Relaxed surfaces of InLiGe2O6 (Pbca)

Miller indices refer to the conventional cell with roughly a = 18.9 Å, b = 9.1 Å, c = 5.5 Å. A slab's termination, or an adsorbate's site, needn't be the most stable one. Unless it was free, the lattice is the bulk crystal's, which may come from another functional.

A (210) slab (32 Ge, 16 In, 16 Li and 96 O atoms), relaxed in r2SCAN+rVV10:
160
Lattice="5.5441 0 0 0 26.228 0 0 0 26.9909" pbc="T T F"
O 0.004 5.53 6.984
O 1.394 12.063 7.04
O 2.768 18.644 6.984
O 1.378 25.177 7.04
O 0.06 2.589 7.255
O 2.712 15.703 7.255
In 0.824 7.238 7.748
O 1.695 9.116 7.654
In 1.948 20.352 7.748
O 1.077 22.23 7.654
In 0.675 0.715 7.77
In 2.097 13.829 7.77
Ge 5.457 4.138 8.023
Ge 2.859 17.252 8.023
Ge 1.246 10.735 8.16
Ge 1.526 23.849 8.16
O 2.667 6.555 8.333
O 0.105 19.669 8.333
O 4.378 0.157 8.518
O 3.939 13.271 8.518
O 5.107 10.58 8.722
O 3.209 23.694 8.722
O 3.884 3.973 8.915
Li 3.366 8.293 8.894
O 4.432 17.087 8.915
Li 4.95 21.407 8.894
Li 3.676 1.849 9.116
Li 4.64 14.963 9.116
O 1.092 4.305 9.347
O 1.68 17.419 9.347
O 1.875 1.118 9.431
Ge 2.655 5.17 9.379
O 5.126 7.382 9.367
Ge 4.025 11.792 9.432
O 0.897 14.232 9.431
Ge 0.117 18.284 9.379
O 3.19 20.496 9.367
Ge 4.292 24.906 9.432
O 2.368 11.118 9.515
O 0.404 24.232 9.515
O 5.074 2.006 10.817
O 3.242 15.12 10.817
O 3.711 8.88 10.932
O 4.605 21.994 10.932
Ge 1.237 1.51 10.975
O 2.542 5.728 11.014
Ge 5.252 8.006 10.963
Ge 1.535 14.624 10.975
O 0.23 18.842 11.014
Ge 3.064 21.12 10.963
O 4.574 12.06 11.055
O 3.742 25.174 11.055
O 0.961 9.194 11.212
O 1.811 22.308 11.212
O 2.338 2.761 11.603
O 0.434 15.875 11.603
Li 0.802 4.905 11.717
Li 1.97 18.019 11.717
Li 0.684 11.363 11.823
Li 2.088 24.477 11.823
Ge 2.47 9.11 12.142
Ge 0.302 22.224 12.142
O 1.177 0.194 12.157
Ge 4.024 2.556 12.152
O 5.35 6.739 12.172
O 1.595 13.308 12.157
Ge 4.293 15.67 12.152
O 2.966 19.853 12.172
O 4.653 4.07 12.642
O 3.663 17.184 12.642
In 3.504 5.82 12.826
In 3.474 12.399 12.783
In 4.812 18.934 12.826
In 4.842 25.513 12.783
O 2.383 10.628 12.933
O 0.389 23.742 12.933
O 3.933 1.23 13.303
O 2.526 7.759 13.257
O 4.383 14.344 13.303
O 0.246 20.873 13.257
O 1.611 5.147 13.688
O 5.298 11.732 13.734
O 1.161 18.261 13.688
O 3.018 24.846 13.734
O 5.155 8.863 14.058
O 3.161 21.977 14.058
In 2.04 0.557 14.165
In 0.702 7.092 14.208
In 0.732 13.671 14.165
In 2.07 20.206 14.208
O 0.891 2.307 14.349
O 1.881 15.421 14.349
Ge 1.521 3.821 14.839
O 4.367 6.183 14.834
Ge 5.242 10.381 14.849
O 2.578 12.752 14.818
Ge 1.252 16.935 14.839
O 3.949 19.297 14.834
Ge 3.074 23.495 14.849
O 0.194 25.866 14.818
Li 3.456 8.128 15.168
Li 4.86 21.242 15.168
Li 4.742 1.472 15.274
Li 3.574 14.586 15.274
O 3.206 3.616 15.388
O 5.11 16.73 15.388
O 3.733 10.297 15.779
O 4.583 23.411 15.779
O 1.802 7.431 15.936
O 0.97 20.545 15.936
O 3.002 0.649 15.977
Ge 4.307 4.867 16.016
Ge 2.48 11.485 16.028
O 5.314 13.763 15.977
Ge 4.009 17.981 16.016
Ge 0.292 24.599 16.028
O 0.939 10.611 16.059
O 1.833 23.725 16.059
O 0.47 4.371 16.173
O 2.302 17.485 16.173
O 5.141 8.373 17.476
O 3.176 21.487 17.476
Ge 2.889 1.207 17.612
O 4.452 2.072 17.644
O 3.669 5.259 17.56
Ge 1.253 7.699 17.559
O 2.354 12.108 17.624
Ge 5.427 14.321 17.612
O 3.864 15.186 17.644
O 4.647 18.373 17.56
Ge 1.52 20.813 17.559
O 0.418 25.222 17.624
Li 1.868 4.528 17.874
Li 0.904 17.642 17.874
O 1.66 2.404 18.076
Li 0.594 11.197 18.097
O 1.112 15.518 18.076
Li 2.178 24.312 18.097
O 2.335 8.911 18.269
O 0.437 22.025 18.269
O 1.167 6.22 18.473
O 1.606 19.334 18.473
O 5.439 12.935 18.658
O 2.877 26.05 18.658
Ge 4.018 8.756 18.831
Ge 4.298 21.87 18.831
Ge 0.087 2.239 18.968
Ge 2.685 15.353 18.968
In 4.869 5.662 19.221
In 3.596 12.253 19.243
In 3.447 18.776 19.221
In 4.72 25.367 19.243
O 4.468 10.375 19.337
O 3.849 23.489 19.337
O 5.484 3.788 19.736
O 2.832 16.902 19.736
O 5.54 0.847 20.007
O 4.166 7.428 19.951
O 2.776 13.961 20.007
O 4.15 20.542 19.951
